Relaxed point defects in Te5Ca2Sn2Li2 (P-3m1)

Each is one defect in a periodic cell, named by the atoms that it adds and removes. Nearby atoms may have rearranged, and its site needn't be the most stable one. Unless it was free, the lattice is the bulk crystal's, which may come from another functional.

One interstitial H atom (Ca14HLi14Sn14Te35, charge +1), loosely relaxed in r2SCAN:
78
Lattice="9.0935 7.8752 0 -2.2734 11.8128 0 0 0 18.5816" pbc="T T T"
Ca -0.006 2.642 1.805
Ca 2.237 6.58 1.785
Ca 6.82 6.596 1.775
Ca 0.002 10.53 1.79
Ca 4.541 10.5 1.79
Ca 2.243 14.43 1.781
Ca 6.819 14.44 1.785
Te 4.536 13.133 3.642
Te 4.492 5.243 3.667
Te -0.019 5.271 3.662
Te 2.256 9.196 3.652
Te 6.801 9.19 3.654
Te -0.021 13.137 3.651
Te 6.795 17.087 3.656
Sn 2.434 4.085 5.414
Sn 6.712 11.875 5.446
Sn 6.784 19.562 5.448
Sn 0.024 7.877 5.511
Sn 4.54 7.961 5.501
Sn 2.197 11.827 5.493
Sn 4.558 15.711 5.56
Te 6.832 6.521 7.367
Te 2.305 6.588 7.365
Te 0.001 10.504 7.377
Te 4.526 10.527 7.364
Te 2.268 14.45 7.374
Te 6.816 14.442 7.375
Te 0.003 2.683 7.491
Li 2.273 9.212 8.344
Li 4.553 5.251 8.354
Li 0.038 5.357 8.366
Li 6.585 9.031 8.351
Li 0.018 13.109 8.391
Li 4.542 13.153 8.352
Li 6.836 17.068 8.357
H 8.017 10.297 8.828
Li 2.288 6.581 10.229
Li 6.833 6.554 10.233
Li -0.008 10.493 10.225
Li 4.522 10.533 10.224
Li 6.793 14.442 10.227
Li 2.267 14.463 10.225
Li 0.057 2.655 10.529
Te 6.797 9.206 11.124
Te -0.003 5.309 11.167
Te 4.546 5.268 11.164
Te 2.267 9.201 11.162
Te 0.032 13.111 11.182
Te 4.526 13.145 11.167
Te 6.817 17.067 11.169
Sn 0.011 7.89 13.029
Sn 4.547 7.889 13.03
Sn 2.286 11.815 13.046
Sn 4.549 15.766 13.038
Sn 2.309 3.964 13.064
Sn -2.252 11.79 13.064
Sn 6.804 11.85 13.053
Te 0.011 2.64 14.876
Te 2.302 6.576 14.884
Te 6.831 6.575 14.891
Te 0 10.515 14.897
Te 4.572 10.507 14.895
Te 2.29 14.449 14.892
Te 6.831 14.441 14.889
Ca 0.008 5.256 16.725
Ca 4.555 5.259 16.736
Ca 2.279 9.197 16.73
Ca 6.834 9.199 16.731
Ca 0 13.144 16.726
Ca 4.555 13.134 16.742
Ca 6.815 17.075 16.734
Te 0.001 0.019 18.559
Te 2.267 3.953 18.557
Te -0.012 7.896 18.553
Te 4.539 7.881 18.563
Te 2.275 11.817 18.552
Te 6.823 11.823 18.562
Te 4.541 15.765 18.579

One interstitial H atom (Ca14HLi14Sn14Te35, atomic moments summing to 0.5 μB), relaxed in r2SCAN:
78
Lattice="9.0935 7.8752 0 -2.2734 11.8128 0 0 0 18.5816" pbc="T T T"
Ca 0.001 2.632 1.814
Ca 2.276 6.569 1.816
Ca 6.831 6.585 1.8
Ca 0.009 10.506 1.8
Ca 4.546 10.507 1.817
Ca 6.825 14.448 1.811
Ca 2.278 14.453 1.801
Te 4.569 5.273 3.639
Te 0.008 13.123 3.624
Te -0.006 5.262 3.658
Te 2.273 9.193 3.661
Te 6.817 9.207 3.659
Te 4.545 13.147 3.657
Te 6.818 17.084 3.664
Sn 2.309 3.898 5.496
Sn 0.027 7.864 5.532
Sn 4.557 7.881 5.519
Sn -2.252 11.787 5.473
Sn 2.273 11.808 5.532
Sn 6.796 11.845 5.492
Sn 4.548 15.772 5.528
Te 0.099 2.702 7.315
Te 2.3 6.551 7.372
Te 6.856 6.601 7.39
Te 0.021 10.508 7.385
Te 4.546 10.5 7.376
Te 2.297 14.442 7.381
Te 6.838 14.448 7.388
Li 4.578 5.259 8.33
Li 2.286 9.175 8.334
Li 4.571 13.126 8.335
Li 6.839 17.076 8.339
Li 0.012 5.29 8.365
Li 6.798 9.214 8.41
Li 0.02 13.134 8.355
H 7.656 10.802 8.885
Li -0.115 2.637 10.236
Li 6.812 6.546 10.222
Li 2.268 6.567 10.209
Li -0.004 10.51 10.225
Li 4.544 10.517 10.215
Li 2.242 14.437 10.22
Li 6.806 14.437 10.223
Te -0.007 5.27 11.182
Te 4.529 5.251 11.162
Te 6.748 9.14 11.245
Te 2.266 9.193 11.162
Te -0.055 13.143 11.161
Te 4.523 13.138 11.161
Te 6.812 17.068 11.164
Sn 2.261 3.947 13.032
Sn 0.017 7.872 13.031
Sn 4.55 7.863 13.036
Sn 9.077 7.859 13.046
Sn 2.256 11.812 13.023
Sn 6.806 11.811 13.046
Sn 4.543 15.752 13.031
Te 0.002 2.623 14.898
Te 2.257 6.548 14.913
Te 6.825 6.557 14.904
Te 0.013 10.505 14.899
Te 4.549 10.507 14.893
Te 2.286 14.438 14.891
Te 6.829 14.434 14.889
Ca -0.002 5.245 16.737
Ca 4.548 5.252 16.736
Ca 2.276 9.184 16.73
Ca 6.821 9.19 16.73
Ca 0.008 13.131 16.726
Ca 4.552 13.131 16.729
Ca 6.831 17.064 16.733
Te 0.01 0.015 18.552
Te 2.272 3.943 18.566
Te 0.003 7.874 18.569
Te 4.546 7.887 18.567
Te 2.286 11.818 18.559
Te 6.819 11.818 18.57
Te 4.558 15.755 18.563

One interstitial H atom (Ca32HLi32Sn32Te80, charge -1), relaxed in r2SCAN:
177
Lattice="18.1869 0 0 9.0935 15.7504 0 0 0 18.5816" pbc="T T T"
Te 9.12 -0.001 0.002
Te 13.618 0 0.004
Te 6.778 3.913 0.02
Te 11.368 3.938 0.014
Te 15.957 3.915 0.02
Te 9.092 7.876 0.017
Te 13.642 7.88 0.019
Te 18.175 7.901 0.003
Te 22.744 7.897 0.004
Te 15.926 11.796 0.005
Te 20.46 11.814 0.007
Te 24.992 11.792 0.004
Te 11.365 11.866 0.02
H 2.271 1.312 0.912
Ca 4.265 2.463 1.703
Ca 18.47 2.462 1.703
Ca 11.367 14.766 1.704
Ca 9.068 2.623 1.835
Ca 13.67 2.624 1.835
Ca 6.805 6.54 1.836
Ca 15.931 6.542 1.836
Ca 11.369 6.564 1.843
Ca 9.105 10.526 1.836
Ca 13.629 10.529 1.837
Ca 18.187 10.503 1.838
Ca 22.734 10.5 1.838
Ca 20.462 14.439 1.837
Ca 20.459 6.614 1.853
Ca 15.959 14.417 1.852
Ca 24.965 14.412 1.853
Te 6.768 1.319 3.655
Te 11.368 1.317 3.677
Te 15.967 1.314 3.657
Te 4.52 5.202 3.656
Te 9.091 5.249 3.681
Te 13.643 5.249 3.68
Te 18.208 5.202 3.655
Te 6.823 9.185 3.677
Te 11.367 9.193 3.68
Te 15.909 9.188 3.675
Te 20.458 9.208 3.692
Te 18.205 13.118 3.691
Te 22.715 13.114 3.691
Te 9.121 13.168 3.657
Te 13.611 13.174 3.656
Te 2.271 1.313 3.933
Sn 9.067 0.021 5.518
Sn 13.676 0.016 5.517
Sn 6.788 3.923 5.497
Sn 11.369 3.934 5.535
Sn 15.947 3.919 5.498
Sn 4.543 7.842 5.518
Sn 18.189 7.843 5.519
Sn 9.09 7.88 5.535
Sn 13.649 7.882 5.534
Sn 6.852 11.832 5.517
Sn 15.887 11.838 5.517
Sn 11.371 11.853 5.499
Sn 20.46 3.966 5.575
Sn 20.462 11.815 5.569
Sn 13.667 15.742 5.575
Sn 27.26 15.738 5.577
Te 4.559 2.637 7.436
Te 9.087 2.63 7.399
Te 13.648 2.622 7.398
Te 18.173 2.632 7.437
Te 6.816 6.563 7.397
Te 11.373 6.568 7.406
Te 15.92 6.557 7.398
Te 20.457 6.597 7.438
Te 9.099 10.509 7.398
Te 13.646 10.511 7.398
Te 18.175 10.495 7.399
Te 22.746 10.494 7.4
Te 11.371 14.425 7.437
Te 15.946 14.425 7.438
Te 24.98 14.42 7.438
Te 20.461 14.452 7.399
Li 11.366 1.326 8.342
Li 13.646 5.248 8.344
Li 9.093 5.255 8.344
Li 6.833 9.186 8.343
Li 11.373 9.196 8.343
Li 15.907 9.181 8.344
Li 2.275 1.315 8.354
Li 6.825 1.311 8.367
Li 15.909 1.305 8.368
Li 4.544 5.263 8.367
Li 18.19 5.256 8.369
Li 20.461 9.214 8.356
Li 9.09 13.126 8.367
Li 13.653 13.126 8.369
Li 18.21 13.115 8.356
Li 22.714 13.115 8.356
Li 4.545 2.629 10.248
Li 9.083 2.628 10.228
Li 13.643 2.624 10.228
Li 18.183 2.625 10.25
Li 6.814 6.563 10.227
Li 11.366 6.564 10.229
Li 15.918 6.558 10.228
Li 9.097 10.51 10.227
Li 13.641 10.507 10.228
Li 18.175 10.493 10.224
Li 22.744 10.497 10.224
Li 11.368 14.438 10.249
Li 20.456 14.453 10.224
Li 20.458 6.57 10.255
Li 15.918 14.436 10.255
Li 25 14.436 10.255
Te 2.273 1.314 11.195
Te 6.817 1.314 11.196
Te 11.362 1.327 11.169
Te 15.911 1.314 11.198
Te 13.649 5.247 11.173
Te 4.547 5.255 11.195
Te 9.083 5.25 11.172
Te 18.186 5.25 11.198
Te 6.831 9.187 11.168
Te 11.368 9.2 11.172
Te 15.904 9.181 11.17
Te 20.461 9.202 11.185
Te 9.093 13.129 11.195
Te 13.64 13.125 11.198
Te 18.195 13.118 11.185
Te 22.72 13.124 11.185
Sn 13.633 0 13.048
Sn 11.364 3.958 13.037
Sn 9.108 7.868 13.038
Sn 13.625 7.868 13.038
Sn 18.189 7.88 13.048
Sn 22.734 7.882 13.047
Sn 15.916 11.811 13.048
Sn 25.001 11.815 13.047
Sn 18.187 15.746 13.048
Sn 0.019 0.014 13.099
Sn 4.524 0.011 13.098
Sn 2.274 3.916 13.097
Sn 6.791 3.922 13.08
Sn 15.939 3.923 13.08
Sn 11.364 11.845 13.08
Sn 20.46 11.814 13.067
Te 4.525 2.612 14.946
Te 9.118 2.639 14.897
Te 13.617 2.642 14.899
Te 18.213 2.616 14.947
Te 6.844 6.579 14.897
Te 11.369 6.57 14.929
Te 15.893 6.579 14.898
Te 20.464 6.589 14.886
Te 9.092 10.477 14.897
Te 13.641 10.477 14.898
Te 18.188 10.501 14.913
Te 22.736 10.505 14.915
Te 15.934 14.427 14.886
Te 20.46 14.441 14.914
Te 24.986 14.431 14.885
Te 11.365 14.469 14.949
Ca 6.871 1.327 16.727
Ca 15.864 1.328 16.726
Ca 4.583 5.287 16.727
Ca 18.15 5.29 16.728
Ca 9.077 13.078 16.728
Ca 13.651 13.079 16.728
Ca 11.367 1.317 16.76
Ca 9.078 5.243 16.777
Ca 13.655 5.245 16.778
Ca 6.822 9.187 16.76
Ca 11.365 9.208 16.778
Ca 15.909 9.189 16.76
Ca 20.46 9.192 16.759
Ca 18.188 13.125 16.76
Ca 22.731 13.127 16.761
Ca 2.273 1.314 17.101
Te 20.461 4.177 18.493
Te 13.848 15.634 18.495
Te 27.073 15.633 18.496
